Relaxed structures: KMgScN2

A uniaxial stress strained KMgScN2 along [001]. Positive strain is tensile. Indices refer to the conventional cell of the ordered crystal (P-4m2). The atoms and the rest of the lattice relaxed, so that the only stress is the imposed one.

KMgScN2 (P-4m2), relaxed in PBE+rVV10L (VASP):
{"group": "P-4m2", "cell": {"a": 3.924, "c": 6.255}, "sites": [["K", "1d", 0, 0, 0.5], ["Mg", "1a", 0, 0, 0], ["N", "2g", 0, 0.5, 0.1341], ["Sc", "1b", 0.5, 0.5, 0]]}

KMgScN2 (P-4m2), relaxed in AM05 (SIESTA):
{"group": "P-4m2", "cell": {"a": 3.912, "c": 6.232}, "sites": [["K", "1d", 0, 0, 0.5], ["Mg", "1a", 0, 0, 0], ["N", "2g", 0, 0.5, 0.1348], ["Sc", "1b", 0.5, 0.5, 0]]}

KMgScN2 (P-4m2), +0.8% uniaxial strain along [001], relaxed in PBEsol (our DFT code):
{"group": "P-4m2", "cell": {"a": 3.896, "c": 6.254}, "sites": [["K", "1d", 0, 0, 0.5], ["Mg", "1a", 0, 0, 0], ["N", "2g", 0, 0.5, 0.1333], ["Sc", "1b", 0.5, 0.5, 0]]}

KMgScN2 (P-4m2), +0.8% uniaxial strain along [001], relaxed in PBE+rVV10L (VASP):
{"group": "P-4m2", "cell": {"a": 3.923, "c": 6.304}, "sites": [["K", "1d", 0, 0, 0.5], ["Mg", "1a", 0, 0, 0], ["N", "2g", 0, 0.5, 0.1335], ["Sc", "1b", 0.5, 0.5, 0]]}

KMgScN2 (P-4m2), +0.8% uniaxial strain along [001], relaxed in AM05 (SIESTA):
{"group": "P-4m2", "cell": {"a": 3.91, "c": 6.281}, "sites": [["K", "1d", 0, 0, 0.5], ["Mg", "1a", 0, 0, 0], ["N", "2g", 0, 0.5, 0.1343], ["Sc", "1b", 0.5, 0.5, 0]]}

KMgScN2 (P-4m2), +1.6% uniaxial strain along [001], relaxed in PBEsol (our DFT code):
{"group": "P-4m2", "cell": {"a": 3.895, "c": 6.304}, "sites": [["K", "1d", 0, 0, 0.5], ["Mg", "1a", 0, 0, 0], ["N", "2g", 0, 0.5, 0.1327], ["Sc", "1b", 0.5, 0.5, 0]]}

KMgScN2 (P-4m2), +1.6% uniaxial strain along [001], relaxed in PBE+rVV10L (VASP):
{"group": "P-4m2", "cell": {"a": 3.921, "c": 6.355}, "sites": [["K", "1d", 0, 0, 0.5], ["Mg", "1a", 0, 0, 0], ["N", "2g", 0, 0.5, 0.1329], ["Sc", "1b", 0.5, 0.5, 0]]}

KMgScN2 (P-4m2), +1.6% uniaxial strain along [001], relaxed in AM05 (SIESTA):
{"group": "P-4m2", "cell": {"a": 3.909, "c": 6.331}, "sites": [["K", "1d", 0, 0, 0.5], ["Mg", "1a", 0, 0, 0], ["N", "2g", 0, 0.5, 0.1337], ["Sc", "1b", 0.5, 0.5, 0]]}

KMgScN2 (P-4m2), +2.4% uniaxial strain along [001], relaxed in PBEsol (our DFT code):
{"group": "P-4m2", "cell": {"a": 3.894, "c": 6.353}, "sites": [["K", "1d", 0, 0, 0.5], ["Mg", "1a", 0, 0, 0], ["N", "2g", 0, 0.5, 0.132], ["Sc", "1b", 0.5, 0.5, 0]]}

KMgScN2 (P-4m2), +2.4% uniaxial strain along [001], relaxed in PBE+rVV10L (VASP):
{"group": "P-4m2", "cell": {"a": 3.92, "c": 6.405}, "sites": [["K", "1d", 0, 0, 0.5], ["Mg", "1a", 0, 0, 0], ["N", "2g", 0, 0.5, 0.1323], ["Sc", "1b", 0.5, 0.5, 0]]}

KMgScN2 (P-4m2), +2.4% uniaxial strain along [001], relaxed in r2SCAN (VASP):
{"group": "P-4m2", "cell": {"a": 3.91, "c": 6.401}, "sites": [["K", "1d", 0, 0, 0.5], ["Mg", "1a", 0, 0, 0], ["N", "2g", 0, 0.5, 0.1312], ["Sc", "1b", 0.5, 0.5, 0]]}

KMgScN2 (P-4m2), +2.4% uniaxial strain along [001], relaxed in AM05 (SIESTA):
{"group": "P-4m2", "cell": {"a": 3.907, "c": 6.381}, "sites": [["K", "1d", 0, 0, 0.5], ["Mg", "1a", 0, 0, 0], ["N", "2g", 0, 0.5, 0.1331], ["Sc", "1b", 0.5, 0.5, 0]]}

KMgScN2 (P-4m2), +2.4% uniaxial strain along [001], other dimensions held, relaxed in PBEsol (our DFT code):
{"group": "P-4m2", "cell": {"a": 3.898, "c": 6.353}, "sites": [["K", "1d", 0, 0, 0.5], ["Mg", "1a", 0, 0, 0], ["N", "2g", 0, 0.5, 0.1317], ["Sc", "1b", 0.5, 0.5, 0]]}

KMgScN2 (P-4m2), +2.4% uniaxial strain along [001], other dimensions held, relaxed in PBE+rVV10L (VASP):
{"group": "P-4m2", "cell": {"a": 3.924, "c": 6.405}, "sites": [["K", "1d", 0, 0, 0.5], ["Mg", "1a", 0, 0, 0], ["N", "2g", 0, 0.5, 0.1319], ["Sc", "1b", 0.5, 0.5, 0]]}

KMgScN2 (P-4m2), +2.4% uniaxial strain along [001], other dimensions held, relaxed in AM05 (SIESTA):
{"group": "P-4m2", "cell": {"a": 3.912, "c": 6.381}, "sites": [["K", "1d", 0, 0, 0.5], ["Mg", "1a", 0, 0, 0], ["N", "2g", 0, 0.5, 0.1328], ["Sc", "1b", 0.5, 0.5, 0]]}
